Relaxed structures: Pnma SrTa2O6(001) on P21/c Ba2TiO4(10-1)

1 cell of SrTa2O6(001) on 1 of Ba2TiO4(10-1), with [010] along [010]; the film is strained by +0.4% and −4.6% in the plane and +2.6% along its normal. The learned potential PET-MAD placed the film on the substrate, for up to three pairs of terminations. DFT then relaxed up to 6 Å on each side of the interface, with the rest of the substrate held and the rest of the film rigid, and the same atoms of each slab alone.

The interface (24 Ba, 132 O, 14 Sr, 28 Ta and 12 Ti atoms), relaxed in r2SCAN+rVV10:
210
Lattice="7.6536 0 0 0 10.497 0 0 0 51.2" pbc="T T F"
O 0.936 0.413 6.535
O 4.827 2.398 6.652
Ba 2.191 2.599 7.014
O 3.703 9.778 7.256
Ba 6.048 0.283 7.48
Ti 5.717 3.523 7.737
O 7.555 3.457 7.693
O 5.271 5.269 7.661
Ti 1.97 10.087 7.749
Ba 3.798 7.308 7.947
Ba 0.019 6.218 8.184
O 1.312 8.497 8.322
O 1.928 0.828 9.116
O 5.297 2.916 9.405
O 2.398 5.77 9.376
O 5.892 7.609 9.442
O 6.219 10.436 10.289
Ba 0.02 2.288 10.577
O 7.563 5.057 10.602
Ba 4.984 5.149 10.749
Ti 5.535 8.811 10.756
Ti 1.672 5.25 10.945
Ba 1.205 8.904 10.946
Ba 3.81 1.307 10.959
O 3.757 8.923 10.961
O 2.439 3.667 11.392
O 2.032 6.476 12.243
O 6.312 8.313 12.341
O 1.341 0.73 12.376
O 5.622 2.567 12.474
O 5.209 5.358 13.415
O 3.91 0.063 13.672
Ba 3.83 7.769 13.734
Ba 6.448 0.152 13.778
Ti 5.966 3.741 13.819
Ti 2.139 0.236 13.941
Ba 2.622 3.825 13.981
Ba 0.004 6.705 14.025
O 0.083 3.913 14.087
O 1.383 9.116 14.344
O 1.795 1.409 15.285
O 5.168 3.247 15.383
O 2.486 6.16 15.418
O 5.859 7.997 15.517
O 6.271 0.291 16.457
O 7.57 5.494 16.715
Ba 7.65 2.702 16.776
Ba 5.032 5.582 16.821
Ti 5.514 9.171 16.861
Ti 1.687 5.666 16.983
Ba 1.205 9.255 17.023
Ba 3.823 1.638 17.067
O 3.744 9.344 17.129
O 2.444 4.049 17.387
O 2.032 6.84 18.327
O 6.312 8.677 18.426
O 1.341 1.093 18.461
O 5.622 2.931 18.559
O 3.925 0.409 19.719
O 0.199 4.307 19.67
Ba 3.834 8.101 19.703
O 5.182 5.568 19.827
Ti 6.127 3.975 19.934
Ti 2.161 0.59 19.997
Ba 2.651 4.043 20.043
Ba 6.432 0.467 20.095
Ba 0.035 7.034 20.061
O 1.437 9.443 20.271
O 1.866 1.607 21.494
O 5.723 3.098 21.522
O 5.6 8.56 21.61
O 2.372 6.958 21.68
O 0.035 5.519 22.348
O 2.75 4.416 22.623
Ba 5.071 5.967 22.683
Ba 1.735 9.434 22.862
O 6.98 0.126 23.017
Ti 1.652 5.878 22.969
Ba 0.163 2.878 23.176
Ti 5.72 9.356 23.215
Ba 3.997 2.284 23.411
O 4.136 10.124 23.772
O 1.55 7.371 24.223
O 6.177 7.941 24.329
O 6.115 5.005 24.945
O 1.637 4.921 24.958
O 1.77 2.011 25.335
O 6.073 2.118 25.343
O 3.962 6.69 25.362
Ta 2.153 6.756 25.938
O 3.904 3.553 25.981
Ta 5.968 6.818 25.976
Sr 3.928 10.238 26.24
Ta 1.985 3.628 26.341
Ta 5.815 3.7 26.348
O 0.119 6.843 26.488
Sr 0.049 0.661 26.607
O 0.08 3.635 26.894
O 2.364 8.398 26.929
O 5.43 8.364 27.009
O 2.279 5.46 27.388
O 5.571 5.536 27.409
O 2.21 0.331 27.864
O 5.588 0.338 27.874
O 2.36 3.06 28.27
O 5.451 3.089 28.276
O 0.072 9.153 28.282
Sr 0.093 5.473 28.798
Ta 1.948 8.969 28.818
Ta 5.845 8.968 28.848
O 0.073 1.647 28.993
Sr 3.912 4.943 29.241
O 3.897 8.925 29.186
Ta 2.009 1.559 29.362
Ta 5.784 1.576 29.365
O 1.612 7.391 29.814
O 6.21 7.395 29.831
O 3.901 1.448 29.899
O 1.74 10.202 30.306
O 6.058 10.22 30.321
O 1.732 4.959 30.736
O 6.077 4.959 30.735
O 1.617 2.169 31.21
O 6.193 2.167 31.212
O 3.905 6.658 31.162
Ta 2.005 6.784 31.7
Ta 5.801 6.786 31.699
Sr 3.906 10.162 31.74
O 3.905 3.67 31.841
O 0.078 6.85 32.088
Sr 0.078 0.363 32.184
Ta 1.978 3.736 32.23
Ta 5.835 3.739 32.23
O 2.369 8.356 32.714
O 5.443 8.359 32.712
O 0.078 3.865 32.769
O 2.249 5.563 33.195
O 5.561 5.564 33.194
O 2.248 0.315 33.612
O 5.563 0.315 33.613
O 0.079 9.109 34.035
O 2.369 3.108 34.093
O 5.438 3.107 34.092
Sr 0.078 5.61 34.624
Ta 1.978 8.985 34.576
Ta 5.837 8.988 34.576
O 0.078 1.606 34.718
O 3.906 8.919 34.965
Ta 2.007 1.536 35.107
Ta 5.802 1.538 35.108
Sr 3.905 4.912 35.065
O 3.905 1.406 35.645
O 1.617 7.416 35.595
O 6.194 7.418 35.597
O 1.732 10.207 36.069
O 6.079 10.208 36.07
O 1.732 4.959 36.493
O 6.077 4.959 36.492
O 3.905 6.658 36.919
O 1.617 2.169 36.968
O 6.193 2.167 36.969
Ta 2.005 6.784 37.457
Ta 5.801 6.786 37.456
Sr 3.906 10.162 37.497
O 3.905 3.67 37.599
O 0.078 6.85 37.845
Sr 0.078 0.363 37.941
Ta 1.978 3.736 37.988
Ta 5.835 3.739 37.987
O 0.078 3.865 38.527
O 2.369 8.356 38.471
O 5.443 8.359 38.469
O 2.249 5.563 38.952
O 5.561 5.564 38.952
O 2.193 0.341 39.397
O 5.619 0.341 39.398
O 0.081 9.015 39.803
O 2.373 3.106 39.852
O 5.437 3.107 39.854
Ta 1.981 8.96 40.321
Ta 5.845 8.963 40.319
Sr 0.078 5.628 40.493
O 0.079 1.689 40.647
O 3.907 8.975 40.678
Sr 3.905 5.302 40.752
Ta 2.019 1.573 40.924
Ta 5.798 1.576 40.924
O 1.817 7.347 41.316
O 5.995 7.35 41.316
O 3.906 1.367 41.415
O 1.72 10.166 41.8
O 6.09 10.167 41.8
O 1.895 4.772 42.173
O 5.914 4.775 42.176
O 1.753 2.043 42.877
O 6.06 2.046 42.874
O 3.906 6.872 42.897
O 0.08 6.722 43.144
Sr 3.907 9.936 43.081
Ta 1.983 6.941 43.363
Ta 5.832 6.941 43.363
Sr 0.081 10.336 43.526
Ta 1.958 3.816 43.72
Ta 5.851 3.818 43.722
O 3.906 3.482 44.038
O 1.975 8.622 44.096
O 5.84 8.623 44.095
O 0.078 3.626 44.324
O 2.106 5.553 44.663
O 5.705 5.553 44.664

The strained slab of Pnma SrTa2O6(001) alone (84 O, 14 Sr and 28 Ta atoms), relaxed in r2SCAN+rVV10:
126
Lattice="7.6536 0 0 0 10.497 0 0 0 33.6" pbc="T T F"
O 1.876 4.973 6.965
O 5.933 4.973 6.966
O 3.904 6.912 7.288
O 1.999 1.922 7.562
O 5.81 1.922 7.562
O 0.077 7.059 7.583
Ta 2.024 6.711 7.893
Ta 5.784 6.711 7.893
Sr 3.905 0.182 8.106
Ta 2 3.602 8.29
Ta 5.809 3.602 8.29
O 3.904 3.815 8.494
Sr 0.078 0.589 8.566
O 0.078 3.681 8.761
O 2.239 8.465 8.775
O 5.57 8.465 8.774
O 2.083 5.75 9.44
O 5.725 5.75 9.44
O 2.264 0.35 9.839
O 5.545 0.351 9.839
O 0.078 9.155 10.224
O 2.168 3.187 10.332
O 5.64 3.187 10.332
Ta 1.969 8.95 10.718
Ta 5.841 8.951 10.717
O 0.078 1.557 10.948
Sr 0.077 5.236 10.896
O 3.905 8.824 11.012
Sr 3.904 4.923 11.164
Ta 2.009 1.567 11.322
Ta 5.804 1.568 11.322
O 3.905 1.521 11.824
O 1.609 7.417 11.786
O 6.2 7.417 11.786
O 1.789 10.191 12.236
O 6.021 10.191 12.236
O 1.731 4.962 12.694
O 6.076 4.962 12.693
O 3.904 6.662 13.12
O 1.616 2.172 13.168
O 6.192 2.171 13.17
Ta 2.004 6.787 13.658
Ta 5.8 6.789 13.657
Sr 3.905 10.166 13.698
O 3.904 3.673 13.8
O 0.077 6.853 14.046
Sr 0.077 0.366 14.142
Ta 1.976 3.74 14.188
Ta 5.834 3.742 14.188
O 0.077 3.868 14.727
O 2.368 8.359 14.672
O 5.442 8.362 14.67
O 2.248 5.566 15.153
O 5.56 5.567 15.153
O 2.247 0.318 15.57
O 5.561 0.319 15.572
O 5.437 3.11 16.05
O 0.078 9.112 15.993
O 2.368 3.111 16.051
Ta 1.977 8.988 16.534
Ta 5.836 8.991 16.534
Sr 0.077 5.613 16.582
O 0.077 1.609 16.677
O 3.905 8.922 16.923
Sr 3.903 4.915 17.023
Ta 2.006 1.539 17.065
Ta 5.801 1.542 17.066
O 3.904 1.409 17.603
O 1.616 7.419 17.553
O 6.192 7.421 17.555
O 1.73 10.21 18.027
O 6.078 10.211 18.028
O 1.731 4.962 18.451
O 6.076 4.962 18.451
O 1.616 2.172 18.926
O 6.192 2.171 18.927
O 3.904 6.662 18.877
Ta 2.004 6.787 19.415
Ta 5.8 6.789 19.415
Sr 3.905 10.166 19.455
O 3.904 3.673 19.557
O 0.077 6.853 19.803
Sr 0.077 0.366 19.899
Ta 1.976 3.74 19.946
Ta 5.834 3.742 19.945
O 2.368 8.359 20.429
O 5.442 8.362 20.428
O 0.077 3.868 20.485
O 2.248 5.566 20.91
O 5.56 5.567 20.91
O 2.192 0.344 21.355
O 5.618 0.344 21.356
O 2.372 3.109 21.81
O 5.436 3.11 21.812
O 0.079 9.018 21.762
Ta 1.98 8.963 22.279
Ta 5.843 8.966 22.277
Sr 0.077 5.631 22.451
O 0.078 1.692 22.605
O 3.906 8.979 22.636
Sr 3.904 5.305 22.71
Ta 2.018 1.577 22.882
Ta 5.797 1.579 22.882
O 1.816 7.35 23.274
O 5.994 7.353 23.274
O 3.904 1.371 23.373
O 1.719 10.169 23.758
O 6.089 10.17 23.759
O 1.894 4.775 24.131
O 5.913 4.778 24.134
O 1.752 2.046 24.835
O 6.059 2.049 24.832
O 3.905 6.875 24.855
Sr 3.906 9.939 25.039
O 0.079 6.726 25.102
Ta 1.982 6.944 25.321
Ta 5.831 6.944 25.321
Sr 0.08 10.339 25.484
Ta 1.957 3.819 25.678
Ta 5.85 3.821 25.68
O 3.905 3.485 25.996
O 1.974 8.625 26.055
O 5.838 8.626 26.053
O 0.077 3.63 26.282
O 2.105 5.556 26.621
O 5.704 5.557 26.623
